Relaxed point defects in In4GeS4 (Pa-3)

Each is one defect in a periodic cell, named by the atoms that it adds and removes. Nearby atoms may have rearranged, and its site needn't be the most stable one. Unless it was free, the lattice is the bulk crystal's, which may come from another functional.

Cr in place of one Ge atom (CrGe7In32S32, charge -3, atomic moments summing to 3.7 μB), relaxed in r2SCAN:
72
Lattice="12.3045 0 0 0 12.3045 0 0 0 12.3045" pbc="T T T"
In 11.565 2.904 0.426
In 6.852 9.007 0.443
In 8.857 5.766 0.752
Cr 0.9 0.9 0.918
S 9.027 2.174 0.932
S 11.275 5.368 0.931
In 9.68 12.018 0.897
S 9.216 8.281 0.964
S 7.177 11.405 0.978
Ge 4.908 7.408 1.235
S 5.181 3.033 2.053
S 0.935 9.015 2.163
In 2.511 2.497 2.495
In 5.649 5.38 2.737
In 3.368 8.847 2.789
In 0.438 11.55 2.906
S 2.057 5.171 3.016
S 8.177 5.254 3.132
S 4.088 11.285 3.078
In 11.888 5.444 3.336
S 10.107 11.32 3.294
In 8.851 2.801 3.365
In 9.501 8.894 3.428
In 6.609 11.54 3.391
S 11.291 3.086 4.076
S 7.046 9.14 4.094
Ge 7.41 1.24 4.899
Ge 11.058 7.388 4.902
S 3.027 2.055 5.167
S 5.194 5.188 5.187
S 3.141 8.168 5.241
In 2.74 5.642 5.361
S 0.946 11.275 5.366
In 3.352 11.884 5.438
In 5.373 2.735 5.639
In 0.762 8.854 5.754
In 11.531 3.397 6.598
In 6.901 9.547 6.604
In 8.997 0.444 6.85
In 9.542 6.609 6.894
S 9.127 4.099 7.032
S 7.105 7.109 7.104
S 9.277 10.23 7.11
S 11.401 0.979 7.156
Ge 1.241 4.897 7.391
Ge 4.904 11.056 7.387
S 5.251 3.131 8.168
S 0.973 9.207 8.272
In 2.799 3.37 8.843
In 5.758 0.755 8.858
In 3.433 9.496 8.893
S 2.177 0.938 9.019
In 0.446 6.843 8.987
S 4.098 7.041 9.13
S 8.274 0.975 9.212
S 10.235 7.112 9.267
In 8.894 3.437 9.489
In 6.606 6.9 9.542
In 9.622 9.628 9.629
In 12.013 0.897 9.654
S 11.321 3.296 10.101
S 7.103 9.276 10.227
Ge 7.389 4.907 11.053
Ge 11.192 11.185 11.18
S 5.356 0.937 11.277
S 3.09 4.084 11.284
S 3.288 10.107 11.319
S 0.987 7.152 11.39
In 3.404 6.602 11.534
In 2.892 0.433 11.558
In 5.449 3.342 11.882
In 0.893 9.644 11.998

Cr in place of one Ge atom (CrGe7In32S32, charge -1, atomic moments summing to 2.6 μB), loosely relaxed in r2SCAN:
72
Lattice="12.3045 0 0 0 12.3045 0 0 0 12.3045" pbc="T T T"
In 11.495 3.092 0.346
In 6.82 8.992 0.495
In 8.711 5.85 0.771
In 9.583 11.931 0.755
S 9.184 2.149 0.862
S 11.122 5.514 0.908
S 9.192 8.349 0.983
S 7.123 11.424 0.986
Ge 4.896 7.304 1.231
In 1.617 2.898 1.673
S 5.17 2.69 2.016
S 0.908 9.297 2.113
Cr 3.31 1.107 2.495
In 5.49 5.142 2.682
In 3.261 8.708 2.715
In 0.816 11.87 2.806
S 1.907 5.313 2.875
S 8.028 5.164 3.084
S 4.187 11.183 3.119
S 10.424 11.498 3.075
In 8.884 2.775 3.309
In 11.744 5.575 3.313
In 9.67 9.095 3.395
In 6.704 11.58 3.428
S 11.305 3.165 4.024
S 7.198 9.213 4.085
S 3.111 1.842 4.802
Ge 7.47 1.275 4.914
Ge 11.016 7.476 4.936
S 5.094 5.103 5.132
S 3.095 8.091 5.18
In 2.648 5.551 5.286
S 0.97 11.275 5.312
In 3.378 11.745 5.519
In 5.34 2.665 5.594
In 0.766 8.87 5.751
In 11.495 3.408 6.561
In 6.916 9.514 6.582
In 9.014 0.443 6.87
In 9.476 6.62 6.872
S 9.114 4.106 7.041
S 11.441 0.971 7.106
S 7.033 7.076 7.07
S 9.273 10.225 7.151
Ge 1.219 4.84 7.396
Ge 4.942 10.99 7.439
S 5.082 3.055 8.105
S 0.962 9.228 8.273
In 5.742 0.743 8.82
In 0.427 6.855 8.925
In 2.672 3.292 8.967
In 3.403 9.542 8.968
S 4.028 7.064 9.144
S 8.257 1.007 9.197
S 10.201 7.102 9.252
In 8.854 3.467 9.506
In 6.528 6.896 9.512
In 11.875 0.785 9.583
S 2.087 0.919 9.566
In 9.533 9.55 9.607
S 11.297 3.211 10.123
S 7.071 9.255 10.254
Ge 7.323 4.932 11.05
Ge 11.072 11.075 11.073
S 5.378 0.89 11.225
S 3.069 4.072 11.391
S 0.934 7.083 11.359
S 3.17 10.152 11.403
In 3.369 6.614 11.533
In 5.463 3.264 11.863
In 0.769 9.546 11.895
In 3.002 0.413 12.03

Cr in place of one Ge atom (CrGe7In32S32, charge +1, atomic moments summing to 2.7 μB), relaxed in r2SCAN:
72
Lattice="12.3045 0 0 0 12.3045 0 0 0 12.3045" pbc="T T T"
In 11.579 3.071 0.44
In 6.871 9.012 0.482
In 8.748 5.81 0.778
In 9.611 11.848 0.77
S 9.347 2.083 0.933
S 11.182 5.464 0.953
S 9.217 8.302 1.001
S 7.137 11.44 0.989
In 2.025 3.412 1.197
Ge 4.918 7.389 1.229
S 4.624 2.958 1.88
S 0.856 9.252 2.11
Cr 3.26 1.034 2.518
In 5.509 5.303 2.735
In 3.197 8.666 2.717
S 1.956 5.437 2.839
In 0.755 11.737 2.858
S 8.015 5.079 3.057
S 4.103 11.21 3.114
S 10.405 11.459 3.115
In 8.946 2.717 3.377
In 11.772 5.547 3.369
In 9.637 9.045 3.428
In 6.686 11.561 3.429
S 11.352 3.129 4.034
S 7.149 9.196 4.078
S 3.09 1.822 4.776
Ge 7.444 1.25 4.929
Ge 11.002 7.445 4.969
S 5.095 5.097 5.157
S 3.082 8.115 5.189
In 2.665 5.582 5.314
S 0.95 11.278 5.348
In 5.327 2.657 5.61
In 3.36 11.73 5.569
In 0.736 8.86 5.78
In 11.481 3.376 6.561
In 6.913 9.485 6.584
In 8.984 0.415 6.903
In 9.476 6.58 6.907
S 11.414 0.952 7.125
S 9.122 4.069 7.094
S 7.036 7.048 7.058
S 9.272 10.203 7.128
Ge 1.172 4.853 7.367
Ge 4.967 10.99 7.459
S 5.052 3.032 8.118
S 0.952 9.226 8.292
In 2.604 3.22 8.837
In 5.755 0.732 8.862
In 0.43 6.851 8.944
In 3.393 9.565 8.963
S 4.045 7.094 9.125
S 8.264 0.981 9.243
S 10.207 7.067 9.278
In 6.547 6.908 9.495
In 11.868 0.729 9.585
S 2.089 0.876 9.555
In 8.925 3.424 9.555
In 9.534 9.517 9.578
S 11.388 3.152 10.22
S 7.081 9.26 10.253
Ge 7.386 4.953 11.023
Ge 11.054 11.033 11.058
S 3.082 4.197 11.238
S 5.366 0.93 11.28
S 0.943 7.071 11.381
S 3.147 10.154 11.425
In 3.398 6.777 11.51
In 5.458 3.334 11.725
In 0.734 9.528 11.882
In 2.978 0.392 11.996

Cr in place of one Ge atom (CrGe7In32S32, charge +3, atomic moments summing to 2.7 μB), loosely relaxed in r2SCAN:
72
Lattice="12.3045 0 0 0 12.3045 0 0 0 12.3045" pbc="T T T"
In 10.852 3.244 0.091
In 6.756 9.107 0.286
In 8.814 5.903 0.67
In 9.581 11.788 0.718
S 11.309 5.431 0.928
S 9.138 8.361 0.893
S 7.097 11.462 0.931
S 9.012 2.024 0.98
Ge 4.86 7.51 1.141
S 4.892 2.433 1.852
S 0.745 9.217 2.104
Cr 3.071 0.896 2.368
In 3.08 8.653 2.662
In 0.646 11.739 2.781
S 4.041 11.187 3.047
S 8.355 5.261 3.111
S 1.913 5.692 3.131
S 10.302 11.449 3.092
In 3.524 3.915 3.15
In 6.201 6.508 3.184
In 9.687 8.998 3.321
In 6.607 11.465 3.343
In 11.637 5.427 3.425
In 8.865 2.729 3.459
S 11.351 3.008 3.962
S 7.117 9.021 4.047
S 3.002 1.879 4.669
Ge 7.431 1.101 4.911
S 4.996 5.017 4.916
Ge 11.003 7.44 4.95
S 3.141 8.382 5.227
S 0.899 11.338 5.303
In 3.327 11.496 5.502
In 2.663 5.959 5.649
In 5.337 2.492 5.665
In 0.663 8.944 5.809
In 11.546 3.351 6.496
In 6.879 9.42 6.61
In 9.009 0.339 6.875
S 9.144 4.047 6.93
In 9.45 6.576 6.869
S 6.98 6.959 6.998
S 11.416 0.936 7.078
S 9.267 10.126 7.052
Ge 1.173 4.841 7.486
Ge 4.945 10.969 7.451
S 5.092 3.065 8.076
S 0.925 9.216 8.31
In 5.743 0.727 8.813
In 2.677 3.276 8.958
In 0.364 6.848 8.985
In 3.383 9.517 8.984
S 4.031 7.036 9.13
S 8.252 0.944 9.183
In 8.818 3.402 9.347
S 10.142 7.033 9.259
S 2.115 0.87 9.447
In 11.922 0.648 9.511
In 6.531 6.844 9.47
In 9.539 9.502 9.53
S 11.344 3.121 10.057
S 7.055 9.252 10.093
Ge 7.381 4.88 11.004
Ge 11.072 11.003 11.02
S 5.34 0.876 11.198
S 3.048 4.005 11.364
S 0.955 7.063 11.388
S 3.166 10.128 11.414
In 3.373 6.494 11.491
In 5.438 3.271 11.76
In 2.928 0.395 11.893
In 0.766 9.516 11.868

Mn in place of one Ge atom (Ge7In32MnS32, charge +3, atomic moments summing to 3.8 μB), loosely relaxed in r2SCAN:
72
Lattice="12.3045 0 0 0 12.3045 0 0 0 12.3045" pbc="T T T"
S 1.485 2.389 0.24
In 6.956 9.058 0.417
In 8.968 5.894 0.694
S 9.238 2.079 0.809
In 9.584 11.796 0.782
S 11.395 5.389 0.852
S 7.107 11.484 0.903
S 9.319 8.363 0.957
Ge 5.05 7.558 1.406
S 5.316 3.082 2.134
S 0.938 9.116 2.161
Mn 0.529 1.802 2.29
In 5.817 5.495 2.825
In 3.392 9.001 2.828
In 0.471 11.521 2.892
In 2.94 2.854 2.951
S 8.325 5.241 3.05
S 2.172 5.302 2.966
S 4.052 11.456 3.065
S 10.152 11.358 3.183
In 8.927 2.775 3.285
In 11.957 5.529 3.304
In 6.584 11.541 3.344
In 9.521 8.943 3.458
S 11.441 3.067 3.868
S 7.048 9.167 4.067
Ge 7.486 1.211 4.812
Ge 11.087 7.427 4.907
S 5.235 5.213 5.212
S 3.196 8.293 5.269
S 3.203 2.052 5.415
In 2.81 5.816 5.351
S 0.986 11.294 5.364
In 3.403 11.77 5.481
In 5.66 2.818 5.756
In 0.777 8.889 5.788
In 11.537 3.397 6.489
In 6.913 9.495 6.592
In 8.955 0.363 6.796
S 9.129 4.082 6.833
S 11.364 0.953 6.923
In 9.559 6.607 6.87
S 7.116 7.067 7.085
S 9.306 10.169 7.082
Ge 1.204 4.973 7.262
Ge 4.964 11.027 7.436
In 2.753 3.004 7.956
S 5.251 3.115 8.264
S 0.933 9.209 8.317
In 5.795 0.715 8.91
S 2.042 0.773 8.911
In 3.352 9.616 8.92
In 0.491 6.832 8.999
S 8.288 0.97 9.193
In 8.864 3.44 9.262
S 10.262 7.02 9.276
S 4.063 7.133 9.264
In 11.799 0.65 9.356
In 6.574 6.939 9.495
In 9.588 9.488 9.532
S 11.351 3.155 9.809
S 7.129 9.284 10.208
Ge 7.582 4.998 10.949
Ge 11.052 11.045 11.04
In 2.708 0.573 11.285
S 5.142 1.005 11.342
S 1.084 7.077 11.417
S 3.018 10.389 11.427
In 3.518 7.125 11.677
In 6.057 3.175 12.038
In 0.675 9.526 11.975
In 11.319 3.141 12.229

Mn in place of one Ge atom (Ge7In32MnS32, charge +1, atomic moments summing to 3.8 μB), relaxed in r2SCAN:
72
Lattice="12.3045 0 0 0 12.3045 0 0 0 12.3045" pbc="T T T"
In 11.517 2.806 0.379
In 6.879 8.929 0.398
In 8.938 5.719 0.711
In 9.511 11.84 0.702
S 9.18 2.062 0.937
S 11.379 5.237 0.931
S 9.256 8.236 0.924
S 7.08 11.361 0.913
Ge 4.908 7.409 1.238
Mn 1.434 1.354 1.369
S 5.329 3.076 2.095
S 0.94 9.106 2.052
In 3.398 8.93 2.743
In 5.814 5.486 2.786
In 0.387 11.45 2.754
In 3.004 3.075 3.047
S 4.013 11.423 2.997
S 8.308 5.209 3.119
S 2.086 5.397 3.09
S 10.182 11.349 3.093
In 6.557 11.601 3.339
In 8.942 2.739 3.394
In 11.836 5.439 3.375
In 9.498 8.896 3.381
S 11.418 3.025 4.024
S 7.049 9.217 4.048
Ge 7.407 1.245 4.901
Ge 11.03 7.418 4.905
S 5.201 5.196 5.19
S 3.133 8.323 5.223
S 0.922 11.38 5.2
S 3.071 2.102 5.357
In 3.36 11.849 5.416
In 2.804 5.827 5.503
In 0.714 8.947 5.712
In 5.485 2.794 5.813
In 11.59 3.356 6.562
In 6.877 9.517 6.576
In 8.918 0.406 6.88
In 9.505 6.58 6.878
S 11.348 0.926 7.06
S 9.205 4.055 7.067
S 7.071 7.08 7.07
S 9.262 10.197 7.074
Ge 1.245 4.902 7.406
Ge 4.899 11.044 7.397
S 0.932 9.261 8.229
S 5.218 3.122 8.312
In 5.721 0.712 8.94
In 2.741 3.388 8.93
In 0.402 6.88 8.909
In 3.393 9.488 8.873
S 2.066 0.927 9.107
S 4.059 7.038 9.198
S 8.239 0.926 9.264
S 10.196 7.075 9.259
In 11.847 0.706 9.487
In 8.901 3.381 9.517
In 6.584 6.872 9.508
In 9.532 9.528 9.526
S 11.371 3.1 10.17
S 7.079 9.258 10.189
Ge 7.4 4.893 11.04
Ge 11.052 11.034 11.031
S 0.925 7.056 11.335
S 3.117 10.142 11.335
In 2.768 0.34 11.446
S 5.206 0.923 11.371
S 3 4.014 11.415
In 3.352 6.557 11.586
In 5.413 3.36 11.844
In 0.72 9.483 11.831

Mn in place of one Ge atom (Ge7In32MnS32, charge -1, atomic moments summing to 3.7 μB), relaxed in r2SCAN:
72
Lattice="12.3045 0 0 0 12.3045 0 0 0 12.3045" pbc="T T T"
In 6.853 8.953 0.421
In 11.563 2.846 0.605
In 8.894 5.737 0.747
In 9.53 11.885 0.796
S 7.077 11.372 0.947
S 9.129 2.099 0.971
S 11.323 5.311 0.958
S 9.222 8.25 0.96
Mn 1.229 1.093 1.204
Ge 4.885 7.419 1.233
S 5.248 3.084 2.042
S 0.893 8.991 2.097
In 2.719 2.9 2.553
In 5.718 5.453 2.757
In 3.34 8.881 2.765
In 0.303 11.422 2.754
S 2.072 5.343 3.034
S 4.023 11.343 3.005
S 8.225 5.234 3.136
S 10.078 11.29 3.198
In 8.867 2.772 3.409
In 11.861 5.481 3.378
In 9.453 8.855 3.426
In 6.554 11.548 3.376
S 11.325 3.091 4.076
S 7.005 9.155 4.081
Ge 7.378 1.23 4.911
Ge 11.036 7.416 4.933
S 2.997 2.11 5.086
S 5.214 5.213 5.188
S 3.121 8.244 5.235
S 0.89 11.323 5.223
In 2.784 5.721 5.42
In 3.302 11.907 5.371
In 5.36 2.762 5.646
In 0.731 8.917 5.739
In 11.579 3.389 6.589
In 6.874 9.546 6.596
In 8.974 0.45 6.867
In 9.538 6.594 6.916
S 11.402 0.962 7.134
S 9.207 4.081 7.134
S 7.104 7.106 7.088
S 9.263 10.231 7.106
Ge 4.876 11.089 7.343
Ge 1.265 4.894 7.401
S 5.206 3.128 8.166
S 0.962 9.253 8.251
In 5.759 0.762 8.841
In 2.767 3.352 8.893
In 0.453 6.874 8.93
In 3.429 9.524 8.871
S 4.108 7.069 9.14
S 2.155 0.907 9.163
S 8.276 0.953 9.234
S 10.242 7.124 9.284
In 6.621 6.884 9.518
In 11.953 0.767 9.581
In 8.979 3.388 9.585
In 9.586 9.587 9.571
S 7.12 9.273 10.21
S 11.401 3.126 10.29
Ge 7.427 4.907 11.044
Ge 11.116 11.079 11.117
S 5.371 0.947 11.271
S 3.089 4.071 11.324
S 0.97 7.068 11.348
S 3.212 10.102 11.323
In 3.405 6.592 11.526
In 2.957 0.368 11.605
In 5.465 3.363 11.834
In 0.812 9.515 11.902

Mn in place of one Ge atom (Ge7In32MnS32, charge -3, atomic moments summing to 3.6 μB), relaxed in r2SCAN:
72
Lattice="12.3045 0 0 0 12.3045 0 0 0 12.3045" pbc="T T T"
In 11.528 2.843 0.408
In 6.854 8.976 0.433
In 8.88 5.75 0.746
In 9.585 11.966 0.834
S 9.035 2.162 0.907
S 11.297 5.315 0.927
S 9.232 8.271 0.946
S 7.118 11.388 0.963
Mn 1.118 1.115 1.104
Ge 4.899 7.403 1.244
S 5.26 3.039 2.1
S 0.919 9.048 2.15
In 2.669 2.663 2.672
In 5.699 5.41 2.769
In 3.361 8.873 2.782
In 0.401 11.545 2.846
S 2.096 5.254 3.039
S 8.222 5.259 3.145
S 4.058 11.327 3.064
S 10.115 11.337 3.24
In 11.899 5.437 3.333
In 8.873 2.793 3.354
In 9.503 8.9 3.411
In 6.575 11.551 3.385
S 11.33 3.059 4.039
S 7.039 9.15 4.066
Ge 7.41 1.245 4.888
Ge 11.058 7.387 4.891
S 5.215 5.209 5.214
S 3.042 2.091 5.256
S 3.149 8.22 5.251
S 0.926 11.296 5.315
In 2.77 5.7 5.405
In 3.335 11.892 5.44
In 5.412 2.763 5.684
In 0.75 8.876 5.743
In 11.55 3.399 6.557
In 6.892 9.545 6.585
In 8.977 0.435 6.846
In 9.542 6.593 6.883
S 9.144 4.081 7.028
S 11.385 0.979 7.111
S 7.108 7.111 7.1
S 9.276 10.225 7.093
Ge 1.254 4.889 7.399
Ge 4.898 11.055 7.388
S 5.275 3.144 8.209
S 0.954 9.212 8.263
In 5.76 0.748 8.874
In 2.808 3.359 8.862
In 3.418 9.495 8.895
S 2.163 0.917 9.036
In 0.433 6.839 8.97
S 4.076 7.034 9.141
S 8.276 0.957 9.221
S 10.217 7.087 9.268
In 8.899 3.427 9.492
In 6.592 6.887 9.533
In 11.966 0.85 9.581
In 9.588 9.59 9.59
S 11.333 3.253 10.115
S 7.086 9.274 10.215
Ge 7.386 4.896 11.055
Ge 11.132 11.134 11.123
S 5.313 0.92 11.292
S 3.075 4.043 11.32
S 3.226 10.119 11.33
S 0.976 7.103 11.381
In 2.846 0.407 11.522
In 3.399 6.561 11.547
In 5.446 3.326 11.901
In 0.825 9.568 11.955

Mn in place of one Ge atom (Ge7In32MnS32, charge -2, atomic moments summing to 4.3 μB), relaxed in r2SCAN:
72
Lattice="12.3045 0 0 0 12.3045 0 0 0 12.3045" pbc="T T T"
In 11.535 2.85 0.405
In 6.856 8.968 0.441
In 8.88 5.752 0.744
In 9.57 11.943 0.826
S 9.053 2.133 0.911
S 11.294 5.316 0.92
S 9.227 8.267 0.958
S 7.108 11.382 0.962
Mn 1.11 1.111 1.11
Ge 4.9 7.402 1.244
S 5.252 3.05 2.076
S 0.925 9.044 2.127
In 2.67 2.667 2.656
In 5.694 5.408 2.763
In 3.363 8.865 2.783
In 0.417 11.526 2.842
S 2.081 5.25 3.04
S 8.214 5.246 3.132
S 4.066 11.313 3.068
S 10.124 11.319 3.214
In 8.87 2.785 3.35
In 11.887 5.438 3.329
In 9.508 8.89 3.42
In 6.583 11.546 3.391
S 11.316 3.072 4.057
S 7.056 9.157 4.097
Ge 7.408 1.246 4.889
Ge 11.066 7.388 4.895
S 3.046 2.081 5.241
S 5.215 5.202 5.206
S 3.145 8.208 5.244
S 0.928 11.289 5.308
In 2.77 5.686 5.398
In 3.336 11.888 5.434
In 5.405 2.757 5.687
In 0.756 8.873 5.747
In 11.544 3.399 6.574
In 6.891 9.546 6.61
In 8.967 0.447 6.855
In 9.543 6.614 6.886
S 9.152 4.101 7.049
S 11.383 0.97 7.101
S 7.107 7.111 7.105
S 9.275 10.231 7.124
Ge 1.25 4.892 7.393
Ge 4.896 11.065 7.386
S 5.247 3.137 8.207
S 0.967 9.223 8.264
In 5.749 0.751 8.875
In 2.786 3.359 8.863
In 3.426 9.505 8.89
In 0.449 6.852 8.959
S 2.137 0.923 9.051
S 8.264 0.964 9.225
S 4.099 7.054 9.153
S 10.234 7.123 9.268
In 8.892 3.425 9.5
In 6.611 6.892 9.539
In 11.945 0.832 9.564
In 9.603 9.601 9.601
S 11.323 3.224 10.117
S 7.124 9.276 10.227
Ge 7.39 4.901 11.057
Ge 11.134 11.132 11.126
S 5.31 0.93 11.291
S 3.074 4.062 11.312
S 3.222 10.122 11.322
S 0.975 7.104 11.374
In 2.848 0.41 11.533
In 3.401 6.578 11.544
In 5.441 3.338 11.882
In 0.831 9.565 11.937

Mn in place of one Ge atom (Ge7In32MnS32, atomic moments summing to 3 μB), loosely relaxed in r2SCAN:
72
Lattice="12.3045 0 0 0 12.3045 0 0 0 12.3045" pbc="T T T"
In 11.449 2.772 0.293
In 6.965 8.974 0.482
In 8.836 5.727 0.746
In 9.56 11.942 0.752
S 9.042 2.128 0.874
S 11.261 5.234 0.874
S 9.321 8.247 0.925
Mn 1.493 1.69 0.972
S 7.137 11.392 0.967
Ge 5.01 7.478 1.396
S 1.015 9.384 2.079
S 5.355 3.017 2.273
In 0.628 11.939 2.638
In 3.418 9.013 2.802
In 5.74 5.417 2.87
In 2.843 2.737 2.97
S 2.107 5.251 3.065
S 4.134 11.445 3.091
S 10.335 11.443 3.081
S 8.253 5.26 3.169
In 8.915 2.792 3.325
In 11.882 5.444 3.282
In 9.653 9.008 3.36
In 6.641 11.602 3.397
S 11.356 3.073 4.006
S 7.188 9.23 4.067
Ge 7.484 1.272 4.893
Ge 11.078 7.409 4.859
S 3.127 8.291 5.239
S 0.979 11.411 5.155
S 5.175 5.247 5.295
In 2.721 5.786 5.421
S 3.149 2.086 5.507
In 3.389 11.825 5.483
In 0.715 8.985 5.657
In 5.587 2.836 5.796
In 11.429 3.429 6.526
In 6.952 9.525 6.575
In 8.97 0.412 6.857
In 9.551 6.609 6.868
S 11.377 0.981 7.005
S 9.06 4.105 7.068
S 7.118 7.11 7.122
S 9.322 10.205 7.116
Ge 1.151 4.909 7.356
Ge 4.968 11.021 7.394
In 2.685 2.934 8.111
S 0.926 9.191 8.212
S 5.198 3.082 8.326
In 3.377 9.483 8.763
S 2.031 0.653 8.939
In 5.785 0.681 8.926
In 0.462 6.829 9.018
S 8.271 0.933 9.235
S 4.048 7.032 9.208
S 10.236 7.058 9.276
In 11.806 0.759 9.458
In 8.79 3.417 9.545
In 6.578 6.859 9.549
In 9.549 9.515 9.572
S 11.259 3.161 10.065
S 7.095 9.236 10.253
Ge 11.028 11.098 11.036
Ge 7.201 4.844 11.129
In 2.844 0.424 11.329
S 5.292 0.848 11.34
S 3.112 10.08 11.262
S 0.997 7.059 11.447
In 3.46 7.297 11.623
In 0.671 9.542 11.889
S 2.542 3.205 11.986
In 5.177 3.262 12.054

Mn in place of one Ge atom (Ge7In32MnS32, charge +2, atomic moments summing to 3 μB), loosely relaxed in r2SCAN:
72
Lattice="12.3045 0 0 0 12.3045 0 0 0 12.3045" pbc="T T T"
S 0.899 1.002 0.181
In 11.146 2.982 0.286
In 6.947 9.019 0.432
In 8.947 5.935 0.667
In 9.502 11.886 0.674
S 8.759 2.138 0.805
S 11.352 5.408 0.811
S 9.342 8.409 0.916
S 7.069 11.43 0.947
Ge 5.025 7.525 1.374
S 1.014 9.312 2.082
Mn 0.395 1.865 2.167
S 5.261 3.055 2.177
In 5.729 5.449 2.796
In 3.455 9.034 2.824
In 2.771 2.796 2.927
S 8.257 5.301 3.035
S 2.159 5.383 3
In 0.474 11.597 2.96
S 4.075 11.494 3.058
S 10.208 11.475 3.076
In 11.952 5.559 3.227
In 8.8 2.836 3.293
In 9.574 9.012 3.393
In 6.601 11.621 3.384
S 11.381 3.05 3.782
S 7.117 9.234 4.044
Ge 7.5 1.257 4.908
Ge 11.081 7.442 4.85
S 5.245 5.263 5.222
S 3.195 8.336 5.266
In 2.815 5.834 5.37
S 1.011 11.348 5.381
S 3.192 2.105 5.497
In 3.443 11.854 5.481
In 0.765 8.903 5.735
In 5.626 2.862 5.769
In 11.594 3.416 6.441
In 6.969 9.538 6.554
In 9.06 0.428 6.846
In 9.576 6.622 6.833
S 9.204 4.101 6.885
S 11.461 1.02 7.047
S 7.142 7.111 7.065
S 9.348 10.216 7.055
Ge 1.254 4.953 7.299
Ge 5.017 11.059 7.397
In 2.795 2.971 8.012
S 5.291 3.165 8.292
S 0.953 9.197 8.256
In 3.408 9.532 8.757
In 5.851 0.766 8.863
S 2.15 0.754 9.024
In 0.488 6.828 8.998
S 8.335 1.023 9.211
S 10.266 7.041 9.237
S 4.051 7.061 9.184
In 8.981 3.496 9.354
In 11.931 0.779 9.527
In 6.555 6.91 9.467
In 9.542 9.491 9.507
S 11.383 3.19 10.106
S 7.091 9.26 10.207
Ge 7.54 5.004 10.957
Ge 11 11.082 10.955
S 5.325 0.964 11.308
S 3.118 10.129 11.283
In 2.987 0.363 11.378
S 1.053 7.107 11.418
In 3.504 7.329 11.605
In 0.653 9.582 11.871
In 6.298 3.073 12.203

Mn in place of one Ge atom (Ge7In32MnS32, charge +4, atomic moments summing to 3.1 μB), loosely relaxed in r2SCAN:
72
Lattice="12.3045 0 0 0 12.3045 0 0 0 12.3045" pbc="T T T"
S 1.288 1.918 0.43
In 6.981 9.03 0.397
In 8.993 5.88 0.688
In 9.555 11.825 0.703
S 9.173 2.088 0.813
S 11.417 5.312 0.864
S 9.354 8.355 0.932
S 7.106 11.457 0.888
Ge 5.056 7.552 1.371
S 5.26 3.098 2.108
S 0.987 9.178 2.091
Mn 0.457 1.828 2.497
In 5.809 5.506 2.813
In 3.454 9.023 2.82
In 2.907 2.916 2.969
S 8.321 5.25 3.048
S 2.161 5.351 2.968
In 0.373 11.386 3.007
S 4.027 11.499 3.027
S 10.158 11.403 3.131
In 8.868 2.783 3.293
In 11.95 5.524 3.311
In 6.57 11.581 3.321
In 9.516 8.934 3.424
S 11.405 3.04 3.939
S 7.063 9.208 4.043
Ge 7.465 1.215 4.838
Ge 11.083 7.44 4.901
S 5.241 5.229 5.204
S 3.204 8.323 5.258
S 3.185 2.088 5.427
In 2.823 5.841 5.362
S 1.007 11.337 5.388
In 3.454 11.822 5.458
In 5.649 2.843 5.772
In 0.788 8.886 5.785
In 11.55 3.426 6.558
In 6.945 9.517 6.569
In 8.967 0.383 6.81
S 11.375 0.979 6.938
S 9.146 4.094 6.861
In 9.553 6.621 6.865
S 7.116 7.089 7.059
S 9.332 10.19 7.056
Ge 1.231 4.991 7.281
Ge 4.995 11.044 7.414
In 2.784 3.038 8.006
S 5.28 3.135 8.285
S 0.952 9.215 8.295
In 3.395 9.556 8.831
In 5.822 0.726 8.903
S 2.056 0.81 8.945
In 0.481 6.841 8.999
S 8.308 0.98 9.205
S 4.066 7.082 9.229
In 8.883 3.455 9.295
S 10.257 7.036 9.265
In 11.815 0.671 9.361
In 6.582 6.94 9.472
In 9.576 9.498 9.507
S 11.386 3.166 9.855
S 7.125 9.287 10.19
Ge 7.575 5.015 10.955
Ge 11.048 11.061 10.998
In 2.79 0.438 11.263
S 5.169 1.01 11.347
S 1.061 7.071 11.423
S 3.077 10.27 11.366
In 3.505 7.19 11.641
In 0.672 9.529 11.88
In 5.994 3.218 12.015
In 11.288 3.054 12.269
